Relaxed structures from a DFT study of F on O's site next to S on O's site in ZnO (P63mc)

They can include metastable forms, forms that only their symmetry keeps from distorting, and reference structures, such as a clean host or a free molecule. Many lattices were held, and may come from another functional. Learned potentials proposed many of the starting structures, and made any amorphous part.

A supercell with the defect (1 F, 68 O, 1 S and 70 Zn atoms, charge +1), relaxed in r2SCAN:
140
Lattice="0 11.2078 -5.2115 8.0885 -8.4059 -5.2115 -8.0885 -8.4059 -5.2115" pbc="T T T"
O 0.002 -9.327 -13.673
S 0.042 -3.751 -13.716
Zn -0.01 -7.465 -13.019
Zn -3.217 -1.873 -13.046
Zn 3.218 -1.859 -13.01
Zn -1.805 -4.786 -12.945
Zn 1.849 -4.806 -12.925
Zn 0.006 -1.635 -12.939
O 0.003 -12.99 -11.162
O 1.619 -10.258 -11.066
O -1.616 -10.249 -11.061
O -3.218 -1.871 -11.066
O -4.835 0.938 -11.068
O 4.842 0.931 -11.057
O -3.234 -7.473 -11.049
O 0.004 -7.465 -11.049
O 3.236 -7.48 -11.049
O -1.644 -4.691 -10.996
O 1.662 -4.696 -10.985
O 3.227 -1.872 -11.042
O 0.007 -1.83 -10.989
O -1.614 0.944 -11.041
O 1.619 0.94 -11.035
Zn -0.169 -14.841 -10.712
Zn 0.008 -3.741 -10.465
Zn -1.617 -12.104 -10.425
Zn 1.603 -12.113 -10.414
Zn 0.006 -9.335 -10.421
Zn -1.613 -6.563 -10.391
Zn 1.622 -6.569 -10.383
Zn -3.246 -3.722 -10.403
Zn 3.261 -3.724 -10.381
Zn -4.836 -0.952 -10.448
Zn -1.632 -0.919 -10.398
Zn 1.64 -0.914 -10.38
Zn 4.847 -0.933 -10.428
Zn -6.466 1.69 -10.37
Zn -3.225 1.866 -10.412
Zn 0.006 1.865 -10.399
Zn 3.236 1.869 -10.408
Zn 6.448 1.869 -10.421
O -1.641 -12.066 -8.45
O -4.843 -6.514 -8.451
O 4.833 -6.512 -8.466
O -6.453 -3.708 -8.484
O 0.002 -3.743 -8.474
O 6.45 -3.708 -8.475
O -4.839 -0.961 -8.476
O 4.841 -0.958 -8.456
O 6.43 1.802 -8.452
O -1.593 4.68 -8.461
O 1.598 4.684 -8.452
O 4.793 4.663 -8.454
O 1.655 -12.062 -8.446
O -3.253 -9.312 -8.446
O 0.003 -9.326 -8.446
O 3.257 -9.313 -8.445
O -1.617 -6.543 -8.423
O 1.615 -6.543 -8.419
O -3.237 -3.744 -8.434
O 3.239 -3.741 -8.417
O -1.622 -0.935 -8.427
O 1.624 -0.93 -8.408
O -6.417 1.791 -8.441
O -3.221 1.861 -8.438
O 0.005 1.866 -8.42
O 3.22 1.861 -8.428
O -4.766 4.666 -8.433
Zn -4.842 -10.287 -7.836
Zn 4.847 -10.284 -7.819
Zn -1.631 -10.211 -7.804
Zn 1.639 -10.206 -7.796
Zn -3.237 -7.457 -7.816
Zn 0.001 -7.468 -7.801
Zn 3.241 -7.455 -7.803
Zn -1.607 -4.665 -7.83
Zn 1.61 -4.667 -7.823
Zn 4.866 -4.661 -7.808
Zn -4.865 -4.645 -7.825
Zn -3.233 -1.882 -7.818
Zn -0.001 -1.888 -7.842
Zn 3.236 -1.88 -7.804
Zn -6.471 -1.85 -7.828
Zn 6.472 -1.85 -7.824
Zn -4.795 0.869 -7.799
Zn -1.606 0.927 -7.807
Zn 1.613 0.931 -7.78
Zn 4.814 0.886 -7.813
Zn -3.158 3.72 -7.799
Zn 0.004 3.74 -7.819
Zn 3.187 3.735 -7.825
Zn -1.625 6.547 -7.84
Zn 1.618 6.551 -7.841
O 6.407 -7.514 -5.953
F -6.421 -7.5 -5.94
O -0.005 -1.882 -5.86
O -1.624 6.554 -5.863
O 1.613 6.567 -5.86
O -0.012 9.362 -5.853
O -3.237 -7.479 -5.84
O 0.002 -7.483 -5.828
O 3.226 -7.478 -5.831
O -4.881 -4.666 -5.845
O -1.631 -4.673 -5.848
O 1.618 -4.67 -5.842
O 4.879 -4.678 -5.83
O -3.249 -1.871 -5.847
O 3.246 -1.88 -5.828
O -1.624 0.934 -5.825
O 1.615 0.934 -5.787
O -3.231 3.741 -5.84
O -0.002 3.75 -5.835
O 3.233 3.75 -5.848
Zn -1.597 -6.536 -5.223
Zn 1.614 -6.534 -5.218
Zn 4.837 -6.547 -5.216
Zn 3.244 -3.754 -5.216
Zn -3.237 -3.725 -5.218
Zn -0.004 -3.746 -5.225
Zn -1.62 -0.952 -5.247
Zn 1.614 -0.972 -5.248
Zn -4.854 -0.937 -5.202
Zn 4.853 -0.932 -5.208
Zn -3.25 1.877 -5.224
Zn -0.02 1.886 -5.233
Zn 3.258 1.891 -5.241
Zn -1.626 4.694 -5.232
Zn 1.623 4.699 -5.245
Zn -0.015 7.469 -5.223
Zn -4.71 -6.447 -5.148
O -1.623 -0.965 -3.271
O -3.25 -3.743 -3.244
O -0.004 -3.733 -3.248
O 3.246 -3.741 -3.239
O 1.615 -0.96 -3.246
O -0.016 1.881 -3.213
Zn 1.627 0.925 -2.886
Zn -1.671 0.9 -2.713
Zn -0.001 3.801 -2.713
Zn -0.014 -1.877 -2.624
